Relaxed structures from a DFT study of N on C's site at the C core of the basal 90° Shockley partial in SiC (P63mc)

They can include metastable forms and reference structures, such as a clean host or a free molecule. Learned potentials proposed many of the starting structures, and made any amorphous part.

The defect in the dipole's cell (C447NSi448, charge +1), relaxed in r2SCAN:
896
Lattice="19.5527 -20.1928 -1.5565 17.7566 20.1928 1.5522 0 0 12.3107" pbc="T T T"
Si 8.982 -2.381 -0.175
C 8.887 -5.486 -0.07
C 17.58 -17.965 -0.014
Si 19.37 -17.341 -0.009
C 19.456 -15.449 -0.01
Si 15.939 -14.795 -0.011
Si 21.243 -14.823 -0.011
C 15.97 -12.904 -0.011
C 21.284 -12.921 -0.013
Si 14.206 -12.275 -0.012
Si 19.512 -12.288 -0.012
Si 24.853 -12.309 -0.02
C 14.204 -10.401 -0.013
C 19.521 -10.396 -0.011
C 24.866 -10.399 -0.014
Si 12.43 -9.792 -0.014
Si 17.743 -9.765 -0.011
Si 23.084 -9.755 -0.012
Si 28.433 -9.76 -0.016
C 12.411 -7.915 -0.019
C 17.72 -7.872 -0.01
C 23.076 -7.845 -0.009
C 28.442 -7.832 -0.009
Si 8.881 -7.355 -0.038
Si 14.173 -7.284 -0.012
Si 19.49 -7.241 -0.009
Si 24.858 -7.198 -0.008
Si 30.235 -7.205 -0.017
C 14.129 -5.406 -0.009
C 19.435 -5.35 -0.008
C 24.829 -5.286 -0.003
C 30.262 -5.288 -0.021
Si 10.653 -4.894 -0.02
Si 5.404 -4.817 -0.016
Si 15.876 -4.749 -0.007
Si 21.201 -4.706 -0.009
Si 32.082 -4.689 -0.012
Si 26.619 -4.618 0.031
C 10.639 -3.063 -0.022
C 5.509 -2.929 -0.027
C 15.771 -2.857 0
C 21.084 -2.81 -0.011
C 32.166 -2.783 -0.016
Si 13.991 -2.253 0.003
Si 3.793 -2.237 0.007
Si 19.265 -2.197 -0.006
Si 24.641 -2.115 0.012
Si 30.376 -2.107 -0.029
C 13.782 -0.367 0.026
C 19.054 -0.312 -0.003
C 36.015 -0.304 -0.006
C 26.564 -2.683 0.092
C 4.062 -0.348 0.071
Si 5.934 0.242 0.127
Si 11.992 0.231 0.07
Si 27.17 0.538 0.371
Si 9.402 0.205 1.208
C 8.066 -3.025 1.34
Si 25.078 0.535 1.404
C 8.968 2.09 1.409
C 20.233 -17.981 1.533
C 22.121 -15.467 1.529
C 16.807 -15.432 1.527
Si 23.92 -14.851 1.522
Si 18.584 -14.808 1.527
C 13.325 -12.881 1.528
C 18.623 -12.912 1.527
C 23.954 -12.94 1.521
Si 16.857 -12.281 1.527
Si 22.179 -12.295 1.525
C 11.548 -10.407 1.526
C 16.86 -10.397 1.527
C 22.191 -10.395 1.527
C 27.54 -10.409 1.523
Si 9.772 -9.806 1.522
Si 15.085 -9.777 1.527
Si 20.409 -9.762 1.528
Si 25.76 -9.754 1.525
C 9.762 -7.935 1.508
C 15.062 -7.893 1.526
C 20.391 -7.862 1.529
C 25.762 -7.832 1.529
Si 11.531 -7.327 1.525
Si 16.825 -7.257 1.529
Si 22.167 -7.225 1.53
Si 27.549 -7.187 1.535
C 6.256 -5.455 1.515
C 11.507 -5.464 1.528
C 16.771 -5.371 1.532
C 22.118 -5.33 1.531
C 27.557 -5.267 1.547
Si 8.024 -4.878 1.46
Si 13.243 -4.788 1.528
Si 18.527 -4.726 1.532
Si 23.892 -4.675 1.534
Si 29.385 -4.655 1.533
C 2.898 -2.872 1.537
C 13.159 -2.896 1.536
C 18.41 -2.832 1.534
C 23.774 -2.781 1.536
C 29.456 -2.758 1.533
Si 6.367 -2.352 1.531
Si 11.393 -2.309 1.526
Si 16.61 -2.216 1.541
Si 21.938 -2.174 1.533
Si 33.119 -2.173 1.527
C 21.691 -0.292 1.53
C 33.363 -0.28 1.501
Si 19.893 0.329 1.54
Si 35.163 0.337 1.524
Si 29.927 0.395 1.524
C 14.381 2.177 1.549
C 19.724 2.221 1.542
Si 5.181 2.796 1.544
Si 10.754 2.759 1.514
Si 16.155 2.822 1.545
Si 21.469 2.865 1.54
Si 31.858 2.894 1.544
C 5.25 4.695 1.534
C 10.687 4.658 1.53
C 16.067 4.712 1.542
C 21.395 4.751 1.545
C 31.921 4.781 1.543
Si 7.056 5.308 1.508
Si 12.47 5.316 1.539
Si 17.838 5.355 1.542
Si 28.426 5.459 1.548
C 7.078 7.228 1.526
C 12.443 7.226 1.54
C 17.798 7.251 1.543
C 23.118 7.285 1.547
C 28.425 7.325 1.542
Si 10.655 7.855 1.537
Si 16.013 7.87 1.543
Si 21.341 7.887 1.544
Si 26.651 7.915 1.548
C 10.658 9.772 1.541
C 16.007 9.765 1.543
C 21.329 9.768 1.541
C 26.643 9.78 1.537
Si 14.229 10.402 1.543
Si 19.557 10.395 1.543
Si 24.867 10.382 1.54
C 14.252 12.309 1.546
C 19.573 12.288 1.544
C 24.866 12.256 1.534
Si 16.04 12.929 1.546
Si 21.346 12.897 1.543
C 16.098 14.824 1.549
C 21.391 14.781 1.542
Si 17.892 15.449 1.549
Si 27.662 -2.092 1.608
C 11.148 -0.422 1.588
C 1.349 -0.318 1.55
C 16.389 -0.331 1.558
Si 3.152 0.303 1.568
Si 14.57 0.286 1.582
C 3.355 2.192 1.55
C 30.083 2.289 1.558
C 24.91 2.388 1.551
Si 26.662 2.992 1.602
C 26.665 4.848 1.573
Si 23.146 5.404 1.551
C 18.01 17.346 1.554
Si 16.258 17.995 1.552
C 28.156 -0.238 1.737
C 6.745 -0.522 1.761
C 8.275 -0.532 2.473
Si 8.809 -2.355 2.902
Si 8.881 -7.341 3.045
C 8.876 -5.477 3.017
Si 10.618 -4.833 3.049
Si 24.682 -2.119 3.044
C 24.409 -0.236 3.001
C 30.821 -0.248 3.015
Si 22.553 0.36 3.049
Si 7.94 2.72 2.973
C 7.955 4.639 3.025
C 17.576 -17.964 3.066
Si 19.367 -17.341 3.069
C 19.453 -15.448 3.067
Si 15.95 -14.782 3.067
Si 21.241 -14.822 3.066
C 15.977 -12.896 3.067
C 21.283 -12.921 3.065
Si 14.209 -12.277 3.068
Si 19.511 -12.288 3.066
Si 24.855 -12.312 3.058
C 14.206 -10.403 3.066
C 19.52 -10.396 3.067
C 24.867 -10.4 3.064
Si 12.432 -9.795 3.064
Si 17.742 -9.767 3.067
Si 23.085 -9.756 3.066
Si 28.433 -9.76 3.064
C 12.417 -7.925 3.059
C 17.719 -7.874 3.068
C 23.076 -7.845 3.068
C 28.442 -7.831 3.074
Si 14.174 -7.284 3.063
Si 19.489 -7.242 3.068
Si 24.859 -7.199 3.068
Si 30.235 -7.205 3.075
C 14.13 -5.406 3.064
C 19.433 -5.352 3.071
C 24.832 -5.289 3.069
C 30.264 -5.289 3.084
Si 5.405 -4.82 3.066
Si 15.874 -4.746 3.07
Si 21.199 -4.708 3.07
Si 32.089 -4.696 3.074
Si 26.622 -4.62 3.076
C 5.498 -2.942 3.071
C 10.571 -2.937 3.053
C 15.765 -2.853 3.076
C 21.078 -2.815 3.071
C 32.185 -2.802 3.079
C 26.572 -2.687 3.079
Si 3.784 -2.246 3.081
Si 13.976 -2.247 3.084
Si 19.262 -2.199 3.074
Si 30.414 -2.111 3.07
C 3.974 -0.35 3.11
C 13.694 -0.367 3.138
C 19.044 -0.315 3.072
C 36.004 -0.302 3.075
Si 5.763 0.244 3.148
Si 0.505 0.322 3.093
Si 17.246 0.311 3.085
Si 32.565 0.361 3.052
C 6.069 2.13 3.067
C 11.661 2.118 3.085
C 17.069 2.204 3.082
C 22.354 2.248 3.081
C 32.711 2.256 3.077
C 27.527 2.378 3.148
Si 2.487 2.831 3.093
Si 13.454 2.783 3.089
Si 18.825 2.844 3.079
Si 24.07 2.93 3.101
Si 34.486 2.871 3.077
Si 29.277 2.999 3.093
C 13.376 4.68 3.08
C 18.74 4.731 3.08
C 24.03 4.803 3.1
C 29.3 4.853 3.083
Si 9.759 5.28 3.065
Si 15.157 5.336 3.082
Si 20.5 5.374 3.082
Si 25.782 5.445 3.107
Si 31.07 5.437 3.082
C 9.758 7.207 3.075
C 15.122 7.239 3.081
C 20.463 7.263 3.082
C 25.769 7.314 3.09
Si 7.978 7.864 3.069
Si 13.333 7.861 3.081
Si 18.682 7.878 3.081
Si 23.993 7.903 3.085
Si 29.31 7.919 3.082
C 13.332 9.767 3.083
C 18.672 9.766 3.081
C 23.983 9.772 3.079
Si 11.553 10.42 3.081
Si 16.898 10.399 3.082
Si 22.21 10.389 3.081
C 11.569 12.343 3.085
C 16.92 12.298 3.084
C 22.217 12.271 3.08
Si 18.699 12.917 3.084
Si 23.988 12.865 3.075
Si 13.367 12.951 3.084
C 18.756 14.808 3.086
C 13.413 14.852 3.085
Si 20.538 15.426 3.085
Si 15.223 15.467 3.087
C 15.332 17.366 3.088
Si 18.915 17.98 3.093
Si 11.819 0.221 3.186
Si 27.876 0.565 3.443
Si 8.338 0.216 4.296
C 8.055 -3.008 4.493
Si 29.971 0.541 4.472
C 8.795 2.079 4.502
C 20.232 -17.979 4.608
Si 22.037 -17.358 4.611
C 22.12 -15.465 4.604
C 16.805 -15.434 4.606
Si 18.584 -14.809 4.607
Si 23.919 -14.849 4.597
C 13.322 -12.888 4.607
C 18.623 -12.913 4.606
C 23.954 -12.94 4.597
Si 16.857 -12.281 4.607
Si 22.178 -12.295 4.602
C 11.549 -10.408 4.603
C 16.859 -10.397 4.607
C 22.191 -10.395 4.604
C 27.539 -10.411 4.6
Si 9.773 -9.809 4.598
Si 15.085 -9.775 4.605
Si 20.409 -9.761 4.605
Si 25.76 -9.753 4.603
C 9.764 -7.942 4.583
C 15.061 -7.89 4.604
C 20.393 -7.86 4.607
C 25.761 -7.83 4.608
Si 11.528 -7.324 4.589
Si 16.824 -7.256 4.606
Si 22.17 -7.222 4.607
Si 27.544 -7.178 4.613
C 6.257 -5.463 4.596
C 11.505 -5.457 4.582
C 16.769 -5.37 4.609
C 22.125 -5.325 4.608
C 27.535 -5.243 4.625
Si 8.017 -4.87 4.554
Si 13.248 -4.799 4.603
Si 18.525 -4.726 4.61
Si 23.903 -4.668 4.607
Si 29.34 -4.604 4.609
C 2.895 -2.866 4.621
C 13.177 -2.918 4.613
C 18.407 -2.833 4.613
C 23.808 -2.765 4.599
C 29.339 -2.63 4.605
Si 11.415 -2.364 4.626
Si 6.375 -2.297 4.607
Si 16.608 -2.217 4.617
Si 21.949 -2.172 4.603
Si 33.13 -2.174 4.609
C 1.363 -0.318 4.641
C 16.401 -0.331 4.623
C 21.692 -0.292 4.58
C 33.364 -0.282 4.607
Si 14.594 0.287 4.64
Si 19.891 0.328 4.601
Si 35.161 0.337 4.617
Si 25.118 0.388 4.6
C 3.369 2.188 4.635
C 14.396 2.179 4.623
C 19.719 2.221 4.616
C 24.957 2.286 4.632
C 30.141 2.392 4.621
Si 10.684 2.686 4.598
Si 5.2 2.784 4.628
Si 16.162 2.825 4.621
Si 21.462 2.865 4.617
Si 31.892 2.937 4.618
C 10.655 4.618 4.61
C 5.257 4.686 4.616
C 16.071 4.714 4.619
C 21.393 4.752 4.621
C 26.662 4.835 4.649
C 31.941 4.81 4.619
Si 7.064 5.294 4.588
Si 12.453 5.296 4.616
Si 17.84 5.356 4.62
Si 23.14 5.417 4.627
Si 28.426 5.448 4.631
C 7.081 7.22 4.604
C 12.436 7.215 4.618
C 17.799 7.252 4.62
C 23.114 7.292 4.624
C 28.426 7.318 4.623
Si 10.653 7.855 4.614
Si 16.014 7.87 4.62
Si 21.339 7.889 4.621
Si 26.652 7.914 4.626
C 10.658 9.772 4.619
C 16.007 9.765 4.621
C 21.327 9.768 4.62
C 26.644 9.778 4.615
Si 14.229 10.405 4.621
Si 19.556 10.395 4.621
Si 24.868 10.383 4.617
C 14.252 12.312 4.623
C 19.571 12.286 4.622
C 24.866 12.256 4.611
Si 16.04 12.93 4.623
Si 21.344 12.895 4.62
C 16.097 14.825 4.625
C 21.389 14.778 4.621
Si 17.892 15.451 4.626
C 18.01 17.349 4.631
Si 16.256 17.995 4.629
Si 27.38 -2.063 4.674
C 6.594 -0.403 4.687
Si 3.179 0.299 4.667
Si 26.668 2.974 4.676
C 11.021 -0.536 4.837
C 26.894 -0.231 4.799
C 9.479 -0.556 5.515
Si 8.976 -2.385 5.965
C 17.58 -17.965 6.142
Si 19.37 -17.341 6.146
C 19.456 -15.449 6.145
Si 15.939 -14.795 6.144
Si 21.243 -14.823 6.144
C 15.97 -12.904 6.144
C 21.284 -12.921 6.142
Si 14.206 -12.275 6.144
Si 19.512 -12.288 6.144
Si 24.853 -12.309 6.136
C 14.204 -10.4 6.143
C 19.521 -10.396 6.144
C 24.866 -10.399 6.141
Si 12.429 -9.791 6.141
Si 17.743 -9.765 6.144
Si 23.084 -9.755 6.143
Si 28.433 -9.76 6.139
C 12.409 -7.914 6.137
C 17.72 -7.872 6.145
C 23.076 -7.845 6.146
C 28.443 -7.831 6.146
Si 8.881 -7.355 6.118
Si 14.171 -7.283 6.143
Si 19.49 -7.241 6.146
Si 24.858 -7.198 6.147
Si 30.235 -7.205 6.138
C 8.888 -5.503 6.091
C 14.127 -5.405 6.147
C 19.435 -5.35 6.147
C 30.262 -5.288 6.135
Si 10.644 -4.889 6.135
Si 5.405 -4.815 6.13
Si 15.874 -4.748 6.149
Si 21.201 -4.706 6.146
Si 32.082 -4.689 6.144
C 10.649 -3.057 6.149
C 5.492 -2.928 6.136
C 21.084 -2.81 6.144
C 32.166 -2.783 6.139
Si 19.265 -2.197 6.149
Si 30.376 -2.107 6.127
C 24.233 -0.26 6.104
C 30.644 -0.215 6.079
Si 22.489 0.351 6.129
Si 32.498 0.372 6.125
C 11.687 2.118 6.142
Si 7.952 2.723 6.091
C 7.959 4.642 6.126
Si 9.76 5.283 6.144
Si 7.978 7.863 6.146
C 24.829 -5.286 6.152
Si 26.619 -4.617 6.186
C 15.768 -2.857 6.157
C 26.564 -2.683 6.247
Si 13.985 -2.254 6.16
Si 3.79 -2.237 6.165
Si 24.641 -2.115 6.167
C 13.781 -0.367 6.183
C 4.058 -0.346 6.227
C 19.053 -0.312 6.152
C 36.015 -0.304 6.15
Si 11.991 0.229 6.226
Si 0.501 0.323 6.168
Si 17.241 0.311 6.165
C 6.099 2.139 6.184
C 17.067 2.203 6.162
C 22.345 2.247 6.152
C 32.699 2.257 6.155
C 27.514 2.355 6.227
Si 13.466 2.795 6.153
Si 18.825 2.841 6.158
Si 24.065 2.934 6.155
Si 29.268 2.947 6.176
Si 34.481 2.868 6.158
C 13.381 4.687 6.155
C 18.74 4.729 6.159
C 24.027 4.804 6.159
C 29.293 4.821 6.169
Si 15.16 5.339 6.156
Si 20.5 5.372 6.16
Si 25.782 5.443 6.181
Si 31.063 5.425 6.16
C 9.759 7.209 6.152
C 15.123 7.24 6.158
C 20.463 7.262 6.16
C 25.769 7.312 6.167
Si 13.334 7.86 6.156
Si 18.682 7.877 6.16
Si 23.993 7.902 6.163
Si 29.311 7.92 6.16
C 13.334 9.765 6.158
C 18.672 9.765 6.16
C 23.983 9.771 6.157
Si 11.555 10.415 6.158
Si 16.898 10.399 6.16
Si 22.21 10.388 6.158
C 11.575 12.332 6.163
C 16.919 12.298 6.162
C 22.216 12.269 6.157
Si 13.369 12.949 6.164
Si 18.698 12.917 6.161
Si 23.988 12.862 6.152
C 13.419 14.848 6.167
C 18.754 14.809 6.164
Si 20.537 15.429 6.163
Si 15.226 15.466 6.166
C 15.34 17.364 6.169
Si 18.914 17.98 6.175
Si 5.929 0.247 6.273
Si 27.17 0.538 6.526
Si 9.406 0.203 7.358
C 8.068 -3.034 7.529
Si 8.024 -4.883 7.605
Si 25.078 0.535 7.559
C 8.965 2.087 7.572
C 20.233 -17.98 7.689
Si 22.039 -17.361 7.692
C 22.12 -15.467 7.685
C 16.807 -15.432 7.682
Si 23.919 -14.851 7.677
Si 18.584 -14.808 7.682
C 13.325 -12.881 7.683
C 18.623 -12.912 7.682
C 23.954 -12.94 7.677
Si 16.857 -12.281 7.682
Si 22.178 -12.295 7.681
C 11.547 -10.407 7.682
C 16.86 -10.397 7.682
C 22.191 -10.395 7.682
C 27.54 -10.409 7.678
Si 9.772 -9.806 7.68
Si 15.085 -9.777 7.682
Si 20.409 -9.762 7.683
Si 25.76 -9.754 7.68
C 9.762 -7.934 7.669
C 15.062 -7.893 7.68
C 20.391 -7.862 7.685
C 25.762 -7.832 7.685
Si 11.53 -7.326 7.682
Si 16.825 -7.257 7.684
Si 22.167 -7.225 7.685
Si 27.549 -7.187 7.69
C 6.255 -5.457 7.668
C 11.505 -5.461 7.686
C 16.771 -5.371 7.687
C 22.118 -5.33 7.686
C 27.557 -5.267 7.702
Si 13.242 -4.788 7.686
Si 18.527 -4.726 7.687
Si 23.892 -4.675 7.689
Si 29.385 -4.655 7.688
C 2.901 -2.872 7.7
C 13.157 -2.897 7.702
C 18.41 -2.833 7.689
C 23.774 -2.781 7.691
C 29.456 -2.758 7.688
Si 6.37 -2.355 7.673
Si 11.391 -2.309 7.682
Si 16.61 -2.216 7.696
Si 21.938 -2.174 7.688
Si 33.119 -2.173 7.682
C 11.151 -0.424 7.749
C 1.35 -0.318 7.707
C 16.39 -0.331 7.713
C 21.691 -0.292 7.685
C 33.363 -0.28 7.656
Si 3.153 0.303 7.723
Si 14.571 0.286 7.737
Si 19.893 0.329 7.695
Si 35.163 0.337 7.68
Si 29.927 0.395 7.679
C 3.355 2.192 7.708
C 14.381 2.177 7.705
C 19.724 2.221 7.697
C 30.083 2.289 7.714
C 24.91 2.388 7.707
Si 5.181 2.796 7.701
Si 10.753 2.757 7.671
Si 16.155 2.822 7.7
Si 21.469 2.865 7.695
Si 31.858 2.894 7.699
C 5.25 4.694 7.692
C 10.687 4.657 7.686
C 16.067 4.712 7.697
C 21.395 4.751 7.7
C 26.665 4.848 7.729
C 31.921 4.781 7.698
Si 7.056 5.308 7.664
Si 12.47 5.316 7.694
Si 17.838 5.355 7.698
Si 23.146 5.404 7.706
Si 28.426 5.459 7.703
C 7.078 7.228 7.682
C 12.443 7.225 7.696
C 17.798 7.251 7.698
C 23.118 7.284 7.702
C 28.426 7.324 7.698
Si 10.655 7.855 7.693
Si 16.013 7.87 7.698
Si 21.341 7.886 7.699
Si 26.651 7.916 7.703
C 10.658 9.772 7.697
C 16.007 9.765 7.699
C 21.328 9.766 7.697
C 26.644 9.78 7.694
Si 14.229 10.402 7.699
Si 19.557 10.395 7.698
Si 24.867 10.381 7.694
C 14.252 12.309 7.702
C 19.572 12.287 7.699
C 24.865 12.251 7.689
Si 16.04 12.929 7.702
Si 21.345 12.896 7.696
C 16.098 14.824 7.704
C 21.389 14.78 7.697
Si 17.892 15.449 7.705
C 18.011 17.346 7.712
Si 16.259 17.995 7.708
Si 27.662 -2.092 7.763
Si 26.662 2.992 7.757
C 6.745 -0.526 7.915
C 28.156 -0.238 7.893
C 8.27 -0.536 8.638
Si 8.817 -2.347 9.04
Si 7.941 2.722 9.128
C 17.576 -17.964 9.221
Si 19.366 -17.34 9.225
C 19.453 -15.448 9.222
Si 15.95 -14.782 9.222
Si 21.24 -14.822 9.222
C 15.977 -12.896 9.222
C 21.282 -12.921 9.22
Si 14.209 -12.277 9.223
Si 19.511 -12.287 9.222
Si 24.855 -12.311 9.213
C 14.206 -10.403 9.222
C 19.52 -10.396 9.222
C 24.867 -10.4 9.219
Si 12.433 -9.796 9.219
Si 17.742 -9.767 9.222
Si 23.085 -9.756 9.221
Si 28.433 -9.759 9.22
C 12.418 -7.925 9.214
C 17.719 -7.874 9.223
C 23.076 -7.845 9.223
C 28.442 -7.831 9.229
Si 8.88 -7.341 9.203
Si 14.175 -7.285 9.218
Si 19.489 -7.242 9.224
Si 24.859 -7.199 9.224
Si 30.235 -7.205 9.231
C 8.872 -5.458 9.181
C 14.132 -5.407 9.219
C 19.433 -5.352 9.226
C 24.832 -5.289 9.224
C 30.264 -5.289 9.239
Si 5.407 -4.824 9.213
Si 10.623 -4.835 9.207
Si 15.876 -4.747 9.225
Si 21.199 -4.708 9.225
Si 32.089 -4.696 9.23
Si 26.622 -4.62 9.231
C 5.523 -2.944 9.235
C 10.553 -2.936 9.229
C 15.768 -2.853 9.233
C 21.078 -2.815 9.226
C 32.185 -2.802 9.234
C 26.572 -2.687 9.234
Si 3.791 -2.247 9.239
Si 13.982 -2.247 9.24
Si 19.263 -2.199 9.229
Si 24.682 -2.119 9.2
Si 30.414 -2.111 9.225
C 19.044 -0.315 9.228
C 36.004 -0.302 9.231
C 24.409 -0.236 9.156
C 30.821 -0.248 9.17
Si 0.505 0.322 9.249
Si 17.247 0.312 9.241
Si 22.553 0.36 9.204
Si 32.564 0.361 9.207
C 6.071 2.124 9.227
C 11.663 2.118 9.242
C 17.07 2.205 9.237
C 22.354 2.248 9.236
C 32.711 2.256 9.232
Si 13.456 2.784 9.244
Si 18.825 2.844 9.234
Si 34.485 2.871 9.232
Si 29.277 2.999 9.248
C 7.955 4.639 9.182
C 13.377 4.68 9.235
C 18.74 4.731 9.236
C 29.3 4.853 9.238
Si 9.759 5.28 9.22
Si 15.158 5.336 9.237
Si 20.5 5.374 9.238
Si 31.07 5.437 9.237
C 9.758 7.207 9.23
C 15.122 7.239 9.237
C 20.463 7.264 9.238
C 25.769 7.314 9.246
Si 7.978 7.864 9.225
Si 13.333 7.861 9.236
Si 18.683 7.878 9.237
Si 23.993 7.903 9.241
Si 29.31 7.919 9.237
C 13.332 9.767 9.238
C 18.672 9.766 9.237
C 23.983 9.772 9.235
Si 11.553 10.42 9.236
Si 16.898 10.399 9.238
Si 22.21 10.389 9.236
C 11.569 12.343 9.24
C 16.92 12.298 9.24
C 22.216 12.271 9.235
Si 18.699 12.917 9.239
Si 23.987 12.864 9.226
Si 13.367 12.951 9.239
C 18.756 14.808 9.242
C 13.413 14.852 9.241
Si 20.539 15.426 9.239
Si 15.223 15.467 9.242
C 15.332 17.366 9.244
C 3.979 -0.352 9.268
C 13.697 -0.366 9.295
Si 5.766 0.239 9.301
Si 11.825 0.221 9.34
C 27.527 2.378 9.304
Si 24.07 2.93 9.256
C 24.03 4.803 9.256
Si 25.782 5.445 9.262
Si 18.916 17.979 9.252
Si 27.876 0.565 9.599
Si 8.343 0.225 10.447
Si 29.97 0.541 10.628
C 9.765 -7.939 10.738
Si 11.532 -7.327 10.744
C 11.508 -5.459 10.737
Si 8.019 -4.893 10.712
N 8.049 -3.014 10.658
C 21.692 -0.292 10.735
C 8.797 2.078 10.658
Si 7.063 5.295 10.744
C 20.232 -17.979 10.762
Si 22.036 -17.358 10.766
C 22.12 -15.465 10.759
C 16.805 -15.434 10.761
Si 18.584 -14.809 10.762
Si 23.918 -14.849 10.752
C 13.322 -12.888 10.762
C 18.623 -12.913 10.761
C 23.954 -12.939 10.752
Si 16.857 -12.281 10.762
Si 22.178 -12.295 10.758
C 11.549 -10.408 10.758
C 16.86 -10.397 10.762
C 22.191 -10.395 10.76
C 27.539 -10.41 10.755
Si 9.773 -9.809 10.753
Si 15.085 -9.775 10.76
Si 20.409 -9.761 10.761
Si 25.76 -9.753 10.758
C 15.062 -7.89 10.759
C 20.393 -7.86 10.762
C 25.761 -7.83 10.763
Si 16.825 -7.256 10.762
Si 22.17 -7.222 10.762
Si 27.544 -7.178 10.768
C 6.264 -5.444 10.752
C 16.77 -5.371 10.764
C 22.125 -5.325 10.764
C 27.535 -5.244 10.781
Si 13.253 -4.801 10.758
Si 18.527 -4.726 10.765
Si 23.903 -4.668 10.762
Si 29.339 -4.604 10.764
C 2.899 -2.866 10.776
C 13.181 -2.92 10.768
C 18.409 -2.833 10.768
C 23.808 -2.765 10.754
C 29.338 -2.63 10.761
Si 11.425 -2.361 10.784
Si 6.365 -2.296 10.764
Si 16.612 -2.216 10.772
Si 21.949 -2.172 10.758
Si 33.129 -2.174 10.764
Si 27.38 -2.063 10.829
C 6.611 -0.425 10.848
C 1.364 -0.318 10.797
C 16.403 -0.331 10.779
C 33.363 -0.282 10.762
Si 3.179 0.3 10.823
Si 14.597 0.288 10.795
Si 19.891 0.328 10.757
Si 35.16 0.338 10.773
Si 25.118 0.387 10.755
C 3.369 2.187 10.79
C 14.398 2.18 10.778
C 19.719 2.221 10.772
C 24.957 2.286 10.788
C 30.141 2.392 10.777
Si 10.688 2.688 10.754
Si 5.2 2.783 10.784
Si 16.163 2.826 10.776
Si 21.462 2.865 10.772
Si 31.892 2.937 10.773
Si 26.668 2.973 10.831
C 10.655 4.618 10.765
C 5.257 4.685 10.771
C 16.072 4.714 10.775
C 21.393 4.752 10.776
C 26.662 4.835 10.804
C 31.941 4.81 10.774
Si 12.454 5.297 10.771
Si 17.841 5.357 10.775
Si 23.14 5.417 10.782
Si 28.426 5.448 10.787
C 7.08 7.22 10.76
C 12.435 7.215 10.773
C 17.799 7.252 10.776
C 23.114 7.292 10.779
C 28.425 7.318 10.778
Si 10.653 7.855 10.77
Si 16.014 7.871 10.775
Si 21.339 7.89 10.777
Si 26.651 7.914 10.782
C 10.658 9.772 10.774
C 16.007 9.766 10.776
C 21.327 9.769 10.776
C 26.643 9.778 10.771
Si 14.229 10.405 10.776
Si 19.556 10.396 10.776
Si 24.868 10.384 10.772
C 14.252 12.312 10.778
C 19.572 12.287 10.778
C 24.866 12.26 10.767
Si 16.04 12.93 10.778
Si 21.345 12.896 10.774
C 16.098 14.825 10.781
C 21.392 14.78 10.777
Si 17.892 15.451 10.781
C 18.009 17.349 10.788
Si 16.255 17.995 10.785
C 11.024 -0.54 10.991
C 26.893 -0.231 10.954
C 9.476 -0.581 11.645
C 30.644 -0.215 12.235
Si 7.952 2.725 12.246
C 24.233 -0.26 12.259
Si 0.5 0.323 12.323
Si 17.241 0.312 12.321
Si 22.489 0.351 12.285
Si 32.498 0.372 12.28
C 6.101 2.134 12.336
C 11.689 2.12 12.296
C 17.067 2.204 12.317
C 22.345 2.247 12.307
C 32.699 2.257 12.311
Si 13.468 2.796 12.308
Si 18.825 2.841 12.314
Si 24.065 2.934 12.31
Si 29.268 2.947 12.331
Si 34.481 2.868 12.314
C 7.958 4.642 12.281
C 13.382 4.688 12.311
C 18.74 4.729 12.314
C 24.027 4.804 12.314
C 29.293 4.822 12.324
Si 9.76 5.284 12.3
Si 15.161 5.339 12.312
Si 20.5 5.373 12.316
Si 25.782 5.443 12.336
Si 31.063 5.425 12.315
C 9.759 7.209 12.307
C 15.123 7.24 12.313
C 20.463 7.263 12.316
C 25.769 7.312 12.322
Si 7.978 7.864 12.302
Si 13.334 7.86 12.311
Si 18.682 7.878 12.315
Si 23.993 7.903 12.318
Si 29.31 7.92 12.315
C 13.334 9.765 12.313
C 18.672 9.766 12.315
C 23.984 9.773 12.312
Si 11.555 10.415 12.314
Si 16.898 10.399 12.315
Si 22.211 10.39 12.313
C 11.575 12.332 12.318
C 16.919 12.298 12.317
C 22.22 12.276 12.313
Si 13.369 12.949 12.319
Si 18.699 12.918 12.317
Si 23.993 12.863 12.308
C 13.419 14.848 12.323
C 18.756 14.809 12.319
Si 20.538 15.429 12.318
Si 15.225 15.466 12.321
C 15.338 17.364 12.324
Si 18.915 17.98 12.33
C 27.514 2.355 12.383
